Relaxed crystal structures

Rh2Al (Pnma), relaxed in r2SCAN:
{"group": "Pnma", "cell": {"a": 5.225, "b": 4.081, "c": 7.623}, "sites": [["Rh", "4c", 0.0337, 0.25, 0.2226], ["Rh", "4c", 0.1721, 0.25, 0.5678], ["Al", "4c", 0.1865, 0.25, 0.9016]]}

Rh2Ga (Pnma), relaxed in r2SCAN:
{"group": "Pnma", "cell": {"a": 5.254, "b": 4.109, "c": 7.636}, "sites": [["Rh", "4c", 0.0306, 0.25, 0.2222], ["Rh", "4c", 0.1753, 0.25, 0.568], ["Ga", "4c", 0.1928, 0.25, 0.9005]]}

Rh2In (Pnma), relaxed in r2SCAN:
{"group": "Pnma", "cell": {"a": 5.543, "b": 4.122, "c": 8.216}, "sites": [["Rh", "4c", 0.0904, 0.25, 0.2444], ["Rh", "4c", 0.1417, 0.25, 0.5737], ["In", "4c", 0.1531, 0.25, 0.9031]]}

Ir2Al (Pnma), relaxed in r2SCAN:
{"group": "Pnma", "cell": {"a": 5.279, "b": 4.071, "c": 7.731}, "sites": [["Ir", "4c", 0.035, 0.25, 0.2229], ["Ir", "4c", 0.1694, 0.25, 0.5636], ["Al", "4c", 0.1804, 0.25, 0.8997]]}

Ir2Ga (Pnma), relaxed in r2SCAN:
{"group": "Pnma", "cell": {"a": 5.33, "b": 4.103, "c": 7.728}, "sites": [["Ir", "4c", 0.0312, 0.25, 0.2219], ["Ir", "4c", 0.1685, 0.25, 0.5647], ["Ga", "4c", 0.1845, 0.25, 0.8997]]}

Ir2Ga (Pnma), relaxed in r2SCANh:
{"group": "Pnma", "cell": {"a": 5.303, "b": 4.102, "c": 7.699}, "sites": [["Ir", "4c", 0.0296, 0.25, 0.2225], ["Ir", "4c", 0.1713, 0.25, 0.5642], ["Ga", "4c", 0.1859, 0.25, 0.8998]]}
